Relaxed structures: Ta3Co7FeAl

In Ta3Co7FeAl, every Fe atom was replaced by Ni, Mo or Ru. Each began in the structure of Ta3Co7FeAl, and the atoms and the lattice relaxed within its symmetry.

Ta3Co7FeAl (P3m1), spin-polarized, relaxed in HSEsol:
{"group": "P3m1", "cell": {"a": 4.806, "c": 7.72}, "sites": [["Al", "1b", "1/3", "2/3", 0.8785], ["Co", "1c", "2/3", "1/3", 0.4439], ["Co", "3d", 0.0081, 0.504, 0.1893], ["Co", "3d", 0.3239, 0.162, 0.6925], ["Fe", "1c", "2/3", "1/3", 0.943], ["Ta", "1a", 0, 0, 0.0011], ["Ta", "1a", 0, 0, 0.3857], ["Ta", "1b", "1/3", "2/3", 0.4927]]}

Ta3Co7FeAl (P3m1), spin-polarized, relaxed in HSE06:
{"group": "P3m1", "cell": {"a": 4.891, "c": 7.713}, "sites": [["Al", "1b", "1/3", "2/3", 0.8821], ["Co", "1c", "2/3", "1/3", 0.443], ["Co", "3d", 0.0099, 0.5049, 0.1918], ["Co", "3d", 0.3293, 0.1646, 0.6887], ["Fe", "1c", "2/3", "1/3", 0.9418], ["Ta", "1a", 0, 0, 0.0002], ["Ta", "1a", 0, 0, 0.3859], ["Ta", "1b", "1/3", "2/3", 0.4958]]}

Ta3Co7NiAl (P3m1), spin-polarized, relaxed in PBEsol:
{"group": "P3m1", "cell": {"a": 4.692, "c": 7.581}, "sites": [["Al", "1b", "1/3", "2/3", 0.8857], ["Co", "1c", "2/3", "1/3", 0.4355], ["Co", "3d", 0.0052, 0.5026, 0.19], ["Co", "3d", 0.3293, 0.1646, 0.6883], ["Ni", "1c", "2/3", "1/3", 0.9382], ["Ta", "1a", 0, 0, 0.0024], ["Ta", "1a", 0, 0, 0.3742], ["Ta", "1b", "1/3", "2/3", 0.5191]]}

Ta3Co7NiAl (P3m1), spin-polarized, relaxed in HSE06 (doubtful):
{"group": "P3m1", "cell": {"a": 4.685, "c": 8.353}, "sites": [["Al", "1b", "1/3", "2/3", 0.8648], ["Co", "1c", "2/3", "1/3", 0.4441], ["Co", "3d", 0.0001, 0.5001, 0.1858], ["Co", "3d", 0.3306, 0.1653, 0.6973], ["Ni", "1c", "2/3", "1/3", 0.9409], ["Ta", "1a", 0, 0, 0.0079], ["Ta", "1a", 0, 0, 0.3664], ["Ta", "1b", "1/3", "2/3", 0.5171]]}

Ta3Co7MoAl (P3m1), spin-polarized, relaxed in PBEsol:
{"group": "P3m1", "cell": {"a": 4.752, "c": 7.682}, "sites": [["Al", "1b", "1/3", "2/3", 0.8873], ["Co", "1c", "2/3", "1/3", 0.4361], ["Co", "3d", 0.01, 0.505, 0.1965], ["Co", "3d", 0.3251, 0.1626, 0.684], ["Mo", "1c", "2/3", "1/3", 0.9386], ["Ta", "1a", 0, 0, 0.3689], ["Ta", "1a", 0, 0, 0.9978], ["Ta", "1b", "1/3", "2/3", 0.5201]]}

Ta3Co7MoAl (P3m1), spin-polarized, relaxed in HSEsol (doubtful):
{"group": "P3m1", "cell": {"a": 4.854, "c": 7.804}, "sites": [["Al", "1b", "1/3", "2/3", 0.8954], ["Co", "1c", "2/3", "1/3", 0.4432], ["Co", "3d", 0.0118, 0.5059, 0.1996], ["Co", "3d", 0.3289, 0.1644, 0.6796], ["Mo", "1c", "2/3", "1/3", 0.9394], ["Ta", "1a", 0, 0, 0.3766], ["Ta", "1a", 0, 0, 0.992], ["Ta", "1b", "1/3", "2/3", 0.5062]]}

Ta3Co7MoAl (P3m1), spin-polarized, relaxed in HSE06 (doubtful):
{"group": "P3m1", "cell": {"a": 4.912, "c": 7.917}, "sites": [["Al", "1b", "1/3", "2/3", 0.8953], ["Co", "1c", "2/3", "1/3", 0.445], ["Co", "3d", 0.0108, 0.5054, 0.2009], ["Co", "3d", 0.3261, 0.163, 0.6795], ["Mo", "1c", "2/3", "1/3", 0.9398], ["Ta", "1a", 0, 0, 0.3758], ["Ta", "1a", 0, 0, 0.9923], ["Ta", "1b", "1/3", "2/3", 0.5008]]}

Ta3Co7RuAl (P3m1), spin-polarized, relaxed in PBEsol:
{"group": "P3m1", "cell": {"a": 4.695, "c": 7.77}, "sites": [["Al", "1b", "1/3", "2/3", 0.8854], ["Co", "1c", "2/3", "1/3", 0.4381], ["Co", "3d", 0.0074, 0.5037, 0.1981], ["Co", "3d", 0.3273, 0.1637, 0.6833], ["Ru", "1c", "2/3", "1/3", 0.9383], ["Ta", "1a", 0, 0, 0.3642], ["Ta", "1a", 0, 0, 0.9979], ["Ta", "1b", "1/3", "2/3", 0.5224]]}

Ta3Co7RuAl (P3m1), spin-polarized, relaxed in HSEsol:
{"group": "P3m1", "cell": {"a": 4.712, "c": 8.175}, "sites": [["Al", "1b", "1/3", "2/3", 0.8847], ["Co", "1c", "2/3", "1/3", 0.447], ["Co", "3d", 0.008, 0.504, 0.1948], ["Co", "3d", 0.3234, 0.1617, 0.6847], ["Ru", "1c", "2/3", "1/3", 0.9332], ["Ta", "1a", 0, 0, 0.0047], ["Ta", "1a", 0, 0, 0.3735], ["Ta", "1b", "1/3", "2/3", 0.5088]]}

Ta3Co7RuAl (P3m1), spin-polarized, relaxed in HSE06:
{"group": "P3m1", "cell": {"a": 4.759, "c": 8.27}, "sites": [["Al", "1b", "1/3", "2/3", 0.8859], ["Co", "1c", "2/3", "1/3", 0.4475], ["Co", "3d", 0.0071, 0.5036, 0.1945], ["Co", "3d", 0.3237, 0.1619, 0.6851], ["Ru", "1c", "2/3", "1/3", 0.933], ["Ta", "1a", 0, 0, 0.0038], ["Ta", "1a", 0, 0, 0.3746], ["Ta", "1b", "1/3", "2/3", 0.5066]]}
